Relaxed point defects in TeSe2MgCa2 (Immm)

Each is one defect in a periodic cell, named by the atoms that it adds and removes. Nearby atoms may have rearranged, and its site needn't be the most stable one. Unless it was free, the lattice is the bulk crystal's, which may come from another functional.

One Se vacancy (Ca16Mg8Se15Te8, charge +2), loosely relaxed in r2SCAN+rVV10:
47
Lattice="8.371 0 -5.904 -8.371 0 -5.904 0 12.554 0" pbc="T T T"
Te -2.064 6.236 -8.979
Te 2.068 6.235 -8.975
Se -2.077 1.956 -8.892
Se 2.081 1.955 -8.892
Ca 0.003 8.534 -8.877
Se -2.082 10.61 -8.872
Se 2.083 10.611 -8.871
Mg 0.001 12.537 -8.862
Ca 0 3.98 -8.708
Te 0 0.03 -5.91
Ca -6.086 2.148 -5.91
Ca 6.09 2.146 -5.908
Ca -2.092 2.254 -5.909
Ca 2.097 2.252 -5.91
Se -4.161 4.355 -5.909
Se 0.001 4.354 -5.908
Se 4.164 4.352 -5.909
Mg -2.079 6.288 -5.909
Mg 2.075 6.292 -5.909
Mg -5.975 6.545 -5.908
Mg 5.958 6.53 -5.908
Se -0.001 8.139 -5.908
Se -4.074 8.278 -5.908
Se 4.072 8.278 -5.908
Ca -6.304 10.325 -5.907
Ca -2.002 10.288 -5.909
Ca 2 10.29 -5.908
Ca 6.307 10.321 -5.908
Te -4.109 12.492 -5.908
Te 4.114 12.492 -5.91
Ca 0.001 3.978 -3.11
Ca -4.185 4.006 -2.957
Ca 4.187 4.007 -2.957
Ca -4.183 8.549 -2.956
Ca 4.188 8.55 -2.956
Mg -4.183 12.497 -2.957
Mg -0.001 12.535 -2.956
Mg 4.181 12.499 -2.957
Se -2.077 1.955 -2.926
Se 2.082 1.955 -2.927
Ca 0.002 8.533 -2.939
Se -2.081 10.609 -2.945
Se 2.082 10.61 -2.944
Te -2.065 6.234 -2.837
Te 2.067 6.235 -2.841
Te 0.002 0.116 -0.005
Se 0.006 8.187 -0.004

One Se vacancy (Ca16Mg8Se15Te8, charge +1, atomic moments summing to 0.2 μB), loosely relaxed in r2SCAN+rVV10:
47
Lattice="8.371 0 -5.904 -8.371 0 -5.904 0 12.554 0" pbc="T T T"
Se -2.083 1.94 -8.872
Se 2.088 1.939 -8.872
Te -2.074 6.247 -8.933
Te 2.078 6.246 -8.929
Ca 0.004 8.538 -8.869
Se -2.09 10.607 -8.864
Se 2.091 10.611 -8.864
Mg 0 12.545 -8.865
Ca 0.001 3.982 -8.827
Te 0 0.017 -5.907
Ca -6.244 2.254 -5.909
Ca -2.097 2.257 -5.909
Ca 2.102 2.252 -5.909
Ca 6.248 2.251 -5.909
Se 0.001 4.334 -5.909
Se 4.167 4.35 -5.908
Se -4.165 4.354 -5.909
Mg -2.067 6.274 -5.909
Mg 2.062 6.274 -5.909
Mg 6.038 6.444 -5.909
Mg -6.051 6.452 -5.908
Se -4.119 8.249 -5.909
Se -0.002 8.175 -5.908
Se 4.115 8.252 -5.909
Ca -6.293 10.308 -5.909
Ca -2.057 10.306 -5.909
Ca 2.054 10.309 -5.908
Ca 6.297 10.301 -5.908
Te -4.177 12.549 -5.909
Te 4.181 12.546 -5.908
Ca -4.185 3.995 -2.957
Ca 0 3.982 -2.991
Ca 4.186 3.995 -2.956
Ca -4.184 8.544 -2.957
Ca 4.187 8.544 -2.957
Se -2.09 10.608 -2.953
Se 2.091 10.61 -2.952
Mg -4.183 12.525 -2.956
Mg -0.001 12.545 -2.951
Mg 4.185 12.525 -2.957
Se -2.084 1.94 -2.946
Se 2.088 1.94 -2.945
Te -2.075 6.248 -2.885
Te 2.077 6.247 -2.888
Ca 0.003 8.538 -2.947
Te 0 0.031 -0.005
Se 0.006 8.173 -0.005

One Ca vacancy (Ca15Mg8Se16Te8, charge -1, atomic moments summing to 0.6 μB), relaxed in r2SCAN+rVV10:
47
Lattice="8.371 0 -5.904 -8.371 0 -5.904 0 12.554 0" pbc="T T T"
Mg -4.153 0.057 -8.86
Mg 4.152 0.061 -8.86
Mg -0.012 0.151 -8.861
Se -2.16 1.862 -8.861
Se 2.148 1.867 -8.861
Ca -4.133 3.954 -8.861
Ca 4.124 3.952 -8.86
Te -1.844 6.155 -8.859
Te 1.852 6.158 -8.861
Ca -4.122 8.525 -8.862
Ca 4.127 8.547 -8.859
Ca 0.002 8.628 -8.86
Se -2.095 10.602 -8.86
Se 2.084 10.608 -8.861
Ca -2.046 2.306 -5.971
Ca 2.044 2.304 -5.968
Te -4.19 0.021 -5.905
Te 4.182 0.02 -5.909
Ca -6.329 2.305 -5.85
Se -4.188 4.351 -5.909
Se 4.183 4.35 -5.908
Mg -6.35 6.227 -5.92
Mg -2.024 6.222 -5.902
Mg 2.026 6.226 -5.897
Mg 6.346 6.225 -5.915
Se -4.191 8.192 -5.906
Se -0.004 8.237 -5.903
Se 4.182 8.197 -5.911
Ca -6.265 10.303 -5.918
Ca -2.115 10.305 -5.898
Ca 2.106 10.304 -5.898
Ca 6.257 10.307 -5.918
Te -0.001 12.549 -5.899
Ca 6.325 2.306 -5.848
Se 0.002 4.372 -5.846
Mg 0 0.052 -2.957
Se -2.09 1.946 -2.957
Se 2.084 1.943 -2.957
Ca -0.006 4.034 -2.956
Te -2.181 6.284 -2.957
Te 2.168 6.281 -2.955
Ca -0.001 8.535 -2.957
Se -2.111 10.602 -2.956
Se 2.107 10.6 -2.956
Se 0 4.372 -0.067
Se -0.006 8.238 -0.01
Te -0.001 12.549 -0.014

One interstitial Se atom (Ca16Mg8Se17Te8, charge -2), loosely relaxed in r2SCAN+rVV10:
49
Lattice="8.371 0 -5.904 -8.371 0 -5.904 0 12.554 0" pbc="T T T"
Te 0.031 0.028 -11.764
Se 0.075 8.117 -11.743
Se -1.827 1.99 -8.984
Se 2.116 2.035 -8.881
Ca 0.073 4.077 -8.905
Te -2.206 6.095 -8.882
Se -2.174 10.49 -8.883
Ca -4.188 3.663 -8.798
Ca 4.184 4.093 -8.849
Te 2.141 6.324 -8.826
Ca -0.19 8.318 -8.796
Ca -4.184 8.44 -8.848
Ca 4.199 8.7 -8.811
Mg -0.167 12.398 -8.805
Mg 4.189 0.558 -8.696
Se 1.476 10.413 -8.635
Te -4.187 0.427 -6.687
Ca -6.321 2.328 -5.954
Ca -2.049 2.333 -5.965
Se -0.003 4.383 -5.95
Se -4.181 8.111 -5.962
Te 4.186 12.512 -5.98
Te -0.036 0.029 -5.854
Ca 2.047 2.276 -5.93
Ca 6.327 2.28 -5.935
Se 4.185 4.279 -5.889
Se -4.188 4.368 -5.876
Mg -6.228 6.309 -5.9
Mg -2.138 6.309 -5.899
Mg 2.076 6.279 -5.907
Mg 6.302 6.278 -5.901
Se 4.188 8.214 -5.89
Ca 1.977 10.23 -5.908
Ca 6.392 10.227 -5.902
Se -0.073 8.117 -5.84
Ca -6.199 10.398 -5.795
Ca -2.177 10.391 -5.797
Se -4.186 11.132 -4.095
Mg 4.182 12.188 -3.263
Se 1.831 1.983 -3.073
Se -2.115 2.037 -2.986
Ca -0.068 4.072 -3.001
Te 2.209 6.096 -2.984
Se 2.173 10.489 -2.982
Te -2.129 6.315 -2.917
Ca 0.194 8.318 -2.892
Mg 0.158 12.397 -2.903
Se -1.481 10.404 -2.727
Se 0.009 4.382 -0.047

One interstitial Se atom (Ca16Mg8Se17Te8, charge -1, atomic moments summing to 0.6 μB), loosely relaxed in r2SCAN+rVV10:
49
Lattice="8.371 0 -5.904 -8.371 0 -5.904 0 12.554 0" pbc="T T T"
Te 0.041 0.002 -11.766
Se 0.044 8.102 -11.754
Se -1.87 1.975 -8.946
Se 2.1 2.001 -8.862
Ca 0.064 4.078 -8.881
Te -2.18 6.124 -8.867
Se -2.134 10.494 -8.863
Ca -4.187 3.75 -8.816
Ca 4.184 4.075 -8.843
Te 2.154 6.322 -8.833
Ca -0.141 8.332 -8.804
Mg -0.082 12.426 -8.813
Se 1.627 10.402 -8.657
Mg 4.192 0.535 -8.634
Te -4.173 0.466 -6.647
Se -4.183 8.126 -5.954
Te 4.187 12.494 -5.955
Te -0.038 0.008 -5.859
Ca 2.055 2.267 -5.9
Ca 6.326 2.266 -5.903
Ca -6.36 2.351 -5.926
Ca -1.997 2.365 -5.936
Se 4.188 4.275 -5.886
Se -4.186 4.356 -5.875
Se 0.029 4.388 -5.927
Mg -6.229 6.288 -5.892
Mg -2.139 6.291 -5.889
Mg 2.114 6.266 -5.906
Mg 6.262 6.261 -5.904
Se 4.186 8.209 -5.913
Ca 1.996 10.21 -5.887
Ca 6.371 10.208 -5.888
Se -0.049 8.109 -5.85
Ca -6.305 10.268 -5.837
Ca -2.08 10.279 -5.832
Se -4.202 11.342 -4.401
Mg 4.179 12.154 -3.237
Se -2.094 2.004 -2.967
Se 1.878 1.969 -3.038
Ca -0.056 4.077 -2.974
Te 2.182 6.129 -2.965
Ca 4.188 8.438 -2.954
Ca -4.185 8.776 -2.975
Se 2.135 10.492 -2.957
Te -2.152 6.319 -2.924
Ca 0.137 8.334 -2.904
Mg 0.078 12.433 -2.912
Se -1.632 10.409 -2.756
Se -0.017 4.381 -0.025

One interstitial Te atom (Ca16Mg8Se16Te9, charge -2), loosely relaxed in r2SCAN+rVV10:
49
Lattice="8.371 0 -5.904 -8.371 0 -5.904 0 12.554 0" pbc="T T T"
Se -0.006 8.038 -11.733
Se -1.582 2.073 -9.027
Ca 0.15 4.18 -8.869
Se -2.117 10.418 -8.854
Se 2.116 2.048 -8.807
Ca -4.185 3.559 -8.782
Ca 4.185 4.093 -8.815
Te -2.208 6.076 -8.848
Te 2.201 6.392 -8.813
Ca -0.152 8.281 -8.789
Ca -4.181 8.375 -8.841
Mg -0.012 12.498 -8.828
Se 1.575 10.385 -8.629
Mg 4.192 0.601 -8.533
Te -4.155 0.947 -7.175
Se -4.181 8.078 -5.956
Ca -6.36 2.31 -5.897
Ca 2.003 2.265 -5.871
Ca 6.384 2.259 -5.884
Ca -1.974 2.352 -5.918
Se 4.194 4.243 -5.861
Se 0.013 4.427 -5.924
Mg -6.201 6.226 -5.884
Mg -2.166 6.24 -5.869
Mg 2.138 6.238 -5.884
Mg 6.238 6.219 -5.872
Se 4.18 8.219 -5.889
Ca -2.009 10.154 -5.855
Ca 1.985 10.203 -5.87
Ca 6.371 10.196 -5.887
Te -8.3 12.498 -5.881
Te -0.072 12.517 -5.872
Te 4.188 12.508 -5.883
Se -4.186 4.384 -5.8
Se -0.016 8.053 -5.827
Ca -6.387 10.118 -5.84
Te -4.21 11.508 -4.567
Mg 4.177 11.874 -3.232
Se 1.599 2.065 -3.1
Ca -0.135 4.177 -2.961
Te 2.211 6.087 -2.96
Ca -4.185 8.897 -2.969
Se -2.109 2.046 -2.925
Te -2.198 6.383 -2.894
Ca 0.141 8.285 -2.893
Se 2.116 10.411 -2.928
Mg -0.009 12.515 -2.926
Se -1.592 10.395 -2.748
Se 0.017 4.407 -0.023

One interstitial Te atom (Ca16Mg8Se16Te9, charge -1, atomic moments summing to 0.6 μB), relaxed in r2SCAN+rVV10:
49
Lattice="8.371 0 -5.904 -8.371 0 -5.904 0 12.554 0" pbc="T T T"
Se -0.024 8.044 -11.749
Se -1.678 2.054 -8.979
Ca 0.118 4.159 -8.859
Se -2.093 10.426 -8.855
Se 2.094 2.04 -8.804
Ca -4.185 3.638 -8.777
Ca 4.184 4.083 -8.815
Te -2.202 6.094 -8.84
Te 2.205 6.368 -8.822
Ca -0.117 8.303 -8.801
Ca -4.182 8.379 -8.844
Mg -0.006 12.503 -8.828
Se 1.678 10.408 -8.678
Mg 4.194 0.618 -8.505
Te -4.135 0.838 -7.058
Ca -6.379 2.318 -5.891
Ca 2.02 2.272 -5.859
Ca 6.37 2.266 -5.869
Ca -1.947 2.368 -5.899
Se 4.194 4.255 -5.854
Se 0.027 4.42 -5.911
Mg -6.211 6.223 -5.882
Mg -2.158 6.241 -5.874
Mg 2.143 6.241 -5.881
Mg 6.231 6.221 -5.876
Se -4.184 8.112 -5.928
Se 4.179 8.209 -5.902
Ca -6.422 10.097 -5.857
Ca -1.99 10.145 -5.863
Ca 2.002 10.197 -5.886
Ca 6.353 10.192 -5.896
Te -8.317 12.501 -5.879
Te -0.053 12.518 -5.872
Te 4.187 12.51 -5.878
Se -4.184 4.351 -5.827
Se -0.005 8.069 -5.843
Te -4.233 11.62 -4.688
Mg 4.175 11.85 -3.25
Se 1.699 2.039 -3.06
Ca -4.184 8.823 -2.978
Se -2.086 2.04 -2.918
Ca -0.098 4.154 -2.944
Te 2.204 6.104 -2.944
Te -2.201 6.356 -2.909
Ca 0.102 8.307 -2.908
Se 2.089 10.421 -2.933
Mg -0.003 12.51 -2.925
Se -1.694 10.42 -2.79
Se 0.007 4.395 -0.008

One interstitial Ca atom (Ca17Mg8Se16Te8, charge +2), loosely relaxed in r2SCAN+rVV10:
49
Lattice="8.371 0 -5.904 -8.371 0 -5.904 0 12.554 0" pbc="T T T"
Te 0.045 0 -11.486
Ca 2.098 0 -8.911
Se -2.405 2.014 -8.89
Se 2.092 2.61 -8.889
Ca -0.143 4.182 -8.891
Te -2.238 6.277 -8.891
Te 2.094 6.279 -8.892
Ca -0.143 8.371 -8.891
Se 2.089 9.945 -8.889
Se -2.403 10.537 -8.889
Mg -1.025 12.551 -8.883
Te 0.046 0 -6.278
Te 4.142 0 -6.286
Ca 2.095 2.413 -5.986
Mg 2.093 6.278 -6
Ca 2.092 10.142 -5.985
Ca -2.092 2.32 -5.939
Ca 6.281 2.318 -5.941
Ca -6.278 2.415 -5.901
Se -4.155 4.369 -5.945
Se -0.031 4.368 -5.934
Se 4.218 4.367 -5.933
Mg -6.279 6.278 -5.88
Mg -2.09 6.278 -5.937
Mg 6.276 6.277 -5.937
Se -4.154 8.186 -5.945
Se -0.031 8.187 -5.932
Se 4.217 8.188 -5.935
Ca -6.28 10.139 -5.902
Ca -2.095 10.236 -5.941
Ca 6.279 10.237 -5.938
Te -4.228 0.001 -5.587
Mg -3.153 0.002 -2.983
Mg 0.195 0.001 -3.041
Mg 3.994 -0.001 -3.022
Se 2.093 1.877 -2.991
Se -1.78 2.019 -2.989
Ca 0.107 4.075 -2.989
Ca 4.077 4.072 -2.989
Ca -4.044 4.183 -2.988
Te -1.948 6.281 -2.984
Te 2.094 6.279 -2.987
Ca -4.043 8.374 -2.988
Ca 0.111 8.482 -2.989
Ca 4.08 8.483 -2.989
Se -1.778 10.537 -2.988
Se 2.094 10.678 -2.991
Se -0.03 4.368 -0.04
Se -0.031 8.187 -0.042

One interstitial Ca atom (Ca17Mg8Se16Te8, charge +1, atomic moments summing to 0.4 μB), loosely relaxed in r2SCAN+rVV10:
49
Lattice="8.371 0 -5.904 -8.371 0 -5.904 0 12.554 0" pbc="T T T"
Te 0.039 0.002 -11.648
Mg -0.895 0 -8.895
Ca 2.095 -0.001 -8.894
Se -2.325 2.026 -8.892
Se 2.095 2.606 -8.892
Ca -0.135 4.171 -8.892
Te -2.225 6.277 -8.892
Te 2.093 6.281 -8.892
Ca -0.134 8.382 -8.892
Se 2.091 9.947 -8.892
Se -2.317 10.522 -8.891
Te 0.041 0.001 -6.136
Te 4.148 0 -6.139
Ca 2.095 2.389 -5.988
Se -4.155 4.369 -5.95
Mg 2.093 6.277 -5.997
Se -4.155 8.188 -5.95
Ca 2.091 10.167 -5.989
Ca -2.092 2.298 -5.941
Ca 6.28 2.298 -5.942
Ca -6.276 2.389 -5.894
Se -0.031 4.367 -5.932
Se 4.216 4.368 -5.932
Mg -6.278 6.277 -5.884
Mg -2.092 6.278 -5.938
Mg 6.278 6.278 -5.939
Se -0.03 8.186 -5.932
Se 4.216 8.189 -5.933
Ca -6.28 10.167 -5.893
Ca -2.092 10.257 -5.941
Ca 6.279 10.257 -5.94
Te -4.227 0 -5.746
Mg -3.287 0.001 -2.99
Mg 0.18 -0.001 -2.998
Mg 4.008 0.001 -2.993
Se 2.09 1.909 -2.99
Se -1.867 2.033 -2.991
Ca 0.083 4.054 -2.989
Ca 4.101 4.053 -2.989
Ca -4.051 4.174 -2.99
Te -1.959 6.278 -2.985
Te 2.093 6.278 -2.989
Ca -4.049 8.384 -2.99
Ca 0.085 8.502 -2.99
Ca 4.105 8.501 -2.99
Se -1.859 10.528 -2.99
Se 2.097 10.645 -2.989
Se -0.03 4.367 -0.045
Se -0.029 8.186 -0.046

One interstitial Mg atom (Ca16Mg9Se16Te8, charge +2), loosely relaxed in r2SCAN+rVV10:
49
Lattice="8.371 0 -5.904 -8.371 0 -5.904 0 12.554 0" pbc="T T T"
Te 0.011 0 -11.639
Mg 2.093 0.001 -9.867
Se 2.098 2.205 -8.874
Ca -0.062 4.089 -8.877
Te -2.151 6.279 -8.884
Te 2.094 6.277 -8.875
Ca -0.061 8.46 -8.877
Se 2.088 10.35 -8.874
Se -2.277 1.999 -8.841
Se -2.282 10.552 -8.841
Mg -0.764 12.549 -8.738
Te -0.01 0.001 -6.022
Te 4.196 0 -6.023
Ca -6.275 2.467 -6.003
Ca -6.28 10.088 -6.004
Ca -2.079 2.335 -5.894
Ca 2.095 2.296 -5.95
Ca 6.27 2.335 -5.894
Se -4.153 4.374 -5.928
Se 0.01 4.351 -5.928
Se 4.179 4.35 -5.927
Mg -6.278 6.277 -5.885
Mg -2.064 6.278 -5.933
Mg 2.094 6.278 -5.947
Mg 6.251 6.277 -5.933
Se -4.156 8.182 -5.928
Se 0.007 8.204 -5.928
Se 4.177 8.204 -5.928
Ca -2.083 10.221 -5.893
Ca 6.266 10.221 -5.895
Ca 2.091 10.259 -5.948
Te -4.194 -0.001 -5.733
Mg 0.131 0.001 -3.046
Mg 4.057 0.001 -3.05
Se 2.094 1.901 -2.98
Ca -4.123 4.093 -2.973
Ca 0.054 4.07 -2.985
Ca 4.133 4.066 -2.986
Te -2.037 6.279 -2.978
Te 2.095 6.278 -2.957
Ca -4.122 8.465 -2.974
Ca 0.056 8.489 -2.987
Ca 4.131 8.486 -2.986
Se 2.094 10.655 -2.979
Se -1.904 2.003 -2.938
Se -1.907 10.555 -2.937
Mg -3.42 0.005 -2.837
Se -0.028 4.372 -0.023
Se -0.03 8.183 -0.024

Se in place of one Ca atom (Ca15Mg8Se17Te8, charge -2), loosely relaxed in r2SCAN+rVV10:
48
Lattice="8.371 0 -5.904 -8.371 0 -5.904 0 12.554 0" pbc="T T T"
Se 2.418 1.849 -8.863
Se -2.93 1.978 -8.863
Se -0.563 2.244 -8.863
Te -2.011 6.213 -8.86
Te 2.047 6.222 -8.864
Ca -4.084 8.502 -8.86
Ca 0.008 8.476 -8.859
Ca 4.155 8.492 -8.861
Se 2.106 10.533 -8.86
Se -2.025 10.655 -8.861
Mg 0.301 12.409 -8.86
Ca -1.984 2.384 -6.113
Ca 2.066 2.37 -5.993
Mg 2.054 6.277 -5.967
Te -4.165 0.043 -5.893
Te 4.203 0.042 -5.927
Se -4.176 4.422 -5.901
Se 4.193 4.422 -5.92
Mg -6.321 6.279 -5.857
Mg -2.012 6.273 -5.936
Mg 6.363 6.274 -5.879
Se -4.149 8.26 -5.914
Se 0.004 8.297 -5.906
Se 4.221 8.259 -5.905
Ca -6.232 10.309 -5.905
Ca -2.092 10.345 -5.907
Ca 2.136 10.309 -5.911
Ca 6.28 10.345 -5.909
Te 0.04 0.007 -5.827
Ca -6.303 2.37 -5.828
Se 0.036 4.455 -5.802
Ca 6.385 2.38 -5.718
Mg -3.986 0.092 -2.956
Mg 0.039 0.17 -2.957
Se -2.032 2.013 -2.956
Se 2.075 2.026 -2.958
Ca -4.149 4.067 -2.961
Ca -0.003 4.081 -2.959
Ca 4.005 4.316 -2.957
Te -2.089 6.35 -2.957
Te 2.022 6.46 -2.956
Ca -0.048 8.647 -2.956
Se -2.126 10.641 -2.957
Se 2.144 10.587 -2.957
Mg 4.113 12.316 -2.952
Te 0.041 0.005 -0.089
Se 0.036 4.454 -0.113
Se 0.004 8.297 -0.006

Se in place of one Ca atom (Ca15Mg8Se17Te8, charge -4), relaxed in r2SCAN+rVV10:
48
Lattice="8.371 0 -5.904 -8.371 0 -5.904 0 12.554 0" pbc="T T T"
Se 0.015 3.049 -9.147
Mg 0.054 0.551 -8.859
Te -2.098 6.21 -8.86
Te 2.101 6.231 -8.862
Ca -0.007 8.44 -8.857
Ca -4.133 8.51 -8.874
Ca 4.128 8.535 -8.872
Se -2.073 10.475 -8.858
Se 2.035 10.485 -8.858
Se -2.757 1.58 -8.764
Se 2.778 1.566 -8.773
Ca 2 2.374 -6.162
Ca -2.001 2.369 -6.148
Te 0.001 0.012 -5.953
Mg -2.069 6.264 -5.963
Mg 2.049 6.27 -5.969
Ca -2.129 10.335 -5.979
Ca 2.126 10.338 -5.979
Te -4.221 0.002 -5.865
Te 4.217 0.012 -5.865
Se -4.213 4.366 -5.884
Se 4.2 4.364 -5.886
Mg -6.322 6.293 -5.874
Mg 6.306 6.291 -5.88
Se -4.208 8.247 -5.923
Se 4.202 8.249 -5.924
Se -0.002 8.283 -5.897
Se -0.006 4.499 -5.815
Ca -6.281 10.341 -5.84
Ca 6.27 10.345 -5.84
Ca -6.494 2.463 -5.428
Ca 6.51 2.478 -5.399
Mg 0.01 0.166 -2.977
Se -1.943 1.987 -3.024
Se 1.951 1.98 -3.013
Ca -0.001 4.072 -3.024
Te -2.14 6.339 -2.999
Te 2.128 6.33 -3.001
Ca 0 8.507 -2.959
Se -2.022 10.563 -2.965
Se 2.024 10.565 -2.963
Ca -4.115 3.972 -2.918
Ca 4.104 3.962 -2.918
Mg -3.73 12.523 -2.931
Mg 3.784 12.493 -2.93
Se -0.006 4.612 -0.299
Te -0.002 0.026 -0.042
Se -0.007 8.292 -0.02

Se in place of one Ca atom (Ca15Mg8Se17Te8, charge -1, atomic moments summing to 0.6 μB), relaxed in r2SCAN+rVV10:
48
Lattice="8.371 0 -5.904 -8.371 0 -5.904 0 12.554 0" pbc="T T T"
Se 2.45 1.858 -8.869
Se -0.41 2.263 -8.885
Te -2.004 6.214 -8.864
Te 2.023 6.211 -8.855
Ca -4.1 8.506 -8.861
Ca 0.011 8.486 -8.861
Ca 4.159 8.476 -8.859
Se 2.137 10.548 -8.863
Se -2.036 10.65 -8.862
Mg 0.266 12.341 -8.873
Se -2.769 1.985 -8.83
Ca -2.048 2.399 -5.953
Ca 2.081 2.371 -5.993
Mg -2.039 6.299 -5.957
Mg 2.054 6.301 -5.966
Te 0.02 0.039 -5.886
Te 4.196 0.049 -5.899
Te -4.173 0.051 -5.915
Se -4.188 4.43 -5.902
Se 4.192 4.42 -5.912
Mg 6.336 6.296 -5.868
Se -4.166 8.256 -5.913
Se -0.001 8.292 -5.905
Se 4.203 8.256 -5.905
Ca -6.246 10.31 -5.91
Ca -2.097 10.338 -5.91
Ca 2.122 10.31 -5.912
Ca 6.275 10.338 -5.906
Ca -6.287 2.366 -5.842
Ca 6.327 2.383 -5.846
Se 0.017 4.421 -5.838
Mg -6.314 6.3 -5.837
Mg -4.007 0.041 -2.952
Mg 0.046 0.14 -2.964
Se -2.033 2.008 -2.951
Se 2.098 2.001 -2.965
Ca -4.154 4.099 -2.955
Ca 0.018 4.076 -2.956
Ca 4.034 4.286 -2.957
Te -2.067 6.338 -2.956
Te 2.013 6.435 -2.954
Ca -0.045 8.64 -2.956
Se -2.114 10.648 -2.958
Se 2.111 10.616 -2.96
Mg 4.074 12.382 -2.964
Te 0.027 0.033 -0.052
Se 0.02 4.416 -0.072
Se 0.002 8.289 -0.008

Se in place of one Ca atom (Ca15Mg8Se17Te8, charge -3, atomic moments summing to 0.6 μB), relaxed in r2SCAN+rVV10:
48
Lattice="8.371 0 -5.904 -8.371 0 -5.904 0 12.554 0" pbc="T T T"
Se -0.056 2.36 -8.958
Te -2.051 6.196 -8.858
Te 2.052 6.195 -8.859
Ca -0.001 8.44 -8.862
Ca -4.094 8.522 -8.87
Ca 4.106 8.517 -8.869
Se -2.023 10.587 -8.866
Se 2.029 10.557 -8.866
Mg 0.051 12.378 -8.877
Se 2.792 1.83 -8.815
Se -2.85 1.865 -8.816
Ca -1.989 2.377 -6.161
Ca 2.008 2.373 -6.127
Mg -2.054 6.266 -5.95
Mg 2.046 6.267 -5.956
Te -4.195 0.035 -5.895
Te 4.203 0.037 -5.897
Se -4.205 4.411 -5.892
Se 4.193 4.411 -5.896
Mg -6.324 6.269 -5.865
Mg 6.316 6.27 -5.87
Se -4.18 8.26 -5.919
Se 0 8.298 -5.905
Se 4.194 8.261 -5.915
Ca -6.253 10.328 -5.895
Ca -2.119 10.343 -5.933
Ca 2.126 10.336 -5.935
Ca 6.259 10.335 -5.896
Te 0.007 12.548 -5.859
Se 0.001 4.487 -5.806
Ca -6.42 2.379 -5.582
Ca 6.428 2.38 -5.562
Mg 3.835 0.018 -2.953
Mg -3.8 0.063 -2.954
Mg 0.011 0.205 -2.983
Se -1.952 2.022 -2.976
Se 1.952 2.02 -2.968
Ca -0.002 4.104 -2.971
Te -2.073 6.411 -2.967
Te 2.065 6.426 -2.966
Ca -0.007 8.631 -2.961
Se -2.116 10.588 -2.967
Se 2.117 10.583 -2.968
Ca -4.035 4.105 -2.939
Ca 4.015 4.139 -2.938
Se -0.001 4.513 -0.154
Te 0.007 12.529 -0.129
Se -0.001 8.292 -0.014

Se in place of one Mg atom (Ca16Mg7Se17Te8, charge +2), relaxed in r2SCAN+rVV10:
48
Lattice="8.371 0 -5.904 -8.371 0 -5.904 0 12.554 0" pbc="T T T"
Te 2.095 6.277 -8.963
Mg 0.031 0.002 -8.855
Mg 4.159 -0.001 -8.856
Se -2.088 1.946 -8.858
Se 2.099 1.938 -8.86
Te -2.092 6.277 -8.857
Se -2.09 10.605 -8.858
Se 2.09 10.616 -8.86
Ca -0.009 3.984 -8.843
Ca 4.2 3.985 -8.842
Ca -0.009 8.567 -8.841
Ca 4.198 8.571 -8.842
Te 0.015 0 -5.906
Te 4.175 0 -5.906
Te 8.34 0.005 -5.906
Ca -6.267 2.208 -5.905
Ca -2.048 2.24 -5.905
Ca 6.232 2.241 -5.905
Ca 2.096 2.254 -5.906
Se -8.278 4.402 -5.907
Se -4.256 4.411 -5.905
Se 0.046 4.38 -5.906
Se 4.143 4.386 -5.904
Se -6.279 6.285 -5.908
Mg -2.016 6.267 -5.905
Mg 2.092 6.279 -5.912
Mg 6.201 6.273 -5.906
Se -8.285 8.14 -5.908
Se -4.284 8.146 -5.906
Se 0.042 8.17 -5.907
Se 4.144 8.175 -5.906
Ca -2.042 10.315 -5.907
Ca 2.092 10.301 -5.906
Ca 6.234 10.316 -5.906
Ca -6.284 10.35 -5.906
Te -4.151 12.547 -5.907
Mg 0.03 0.003 -2.957
Se -2.091 1.946 -2.952
Se 2.1 1.938 -2.951
Ca -0.011 3.981 -2.968
Ca 4.202 3.984 -2.968
Te -2.092 6.278 -2.954
Ca -0.01 8.568 -2.972
Ca 4.199 8.571 -2.971
Se -2.091 10.606 -2.954
Se 2.091 10.615 -2.951
Mg 4.161 12.552 -2.957
Te 2.096 6.274 -2.848

Se in place of one Mg atom (Ca16Mg7Se17Te8, charge -2), loosely relaxed in r2SCAN+rVV10:
48
Lattice="8.371 0 -5.904 -8.371 0 -5.904 0 12.554 0" pbc="T T T"
Ca -0.205 3.781 -8.976
Ca 0.147 8.363 -9.031
Se -2.195 1.79 -8.91
Se 2.082 1.904 -8.942
Te -2.099 6.236 -8.942
Se -2.02 10.593 -8.932
Se 2.088 10.62 -8.887
Mg 0.006 12.465 -8.94
Te 1.713 5.828 -8.126
Se -3.866 8.38 -6.076
Te 4.104 0.028 -5.964
Te 0.076 0.065 -5.963
Ca 6.258 2.187 -5.984
Ca -6.263 2.334 -5.982
Ca 2.097 2.408 -5.995
Se -4.05 4.195 -5.993
Mg -2.175 6.218 -5.98
Mg 6.414 6.196 -5.962
Se 4.181 8.296 -5.962
Se 8.103 8.336 -6.033
Ca 2.067 10.296 -5.954
Ca -1.975 10.399 -5.999
Ca 6.233 10.397 -5.952
Te -4.255 12.482 -5.962
Ca -2.129 2.15 -5.931
Se 8.278 4.212 -5.932
Se -0.14 4.251 -5.892
Se 4.292 4.3 -5.898
Se 0.01 8.285 -5.915
Ca -6.271 10.038 -5.929
Mg 2.203 6.575 -5.553
Se -5.811 6.925 -4.358
Ca -4.272 4.116 -3.09
Mg -4.209 0.026 -3.032
Mg -0.009 0.033 -2.994
Se -2.148 1.947 -3.001
Se 2.058 1.945 -3.028
Ca -0.026 4.035 -2.955
Ca 4.152 4.015 -2.979
Te -2.116 6.289 -3
Ca -0.011 8.547 -2.985
Ca 4.241 8.531 -3.008
Ca -4.095 8.632 -3.024
Se 2.113 10.6 -2.995
Se -2.064 10.716 -3.025
Mg 4.159 12.492 -2.988
Te 2.086 6.297 -2.845
Te 0.07 12.524 -0.067
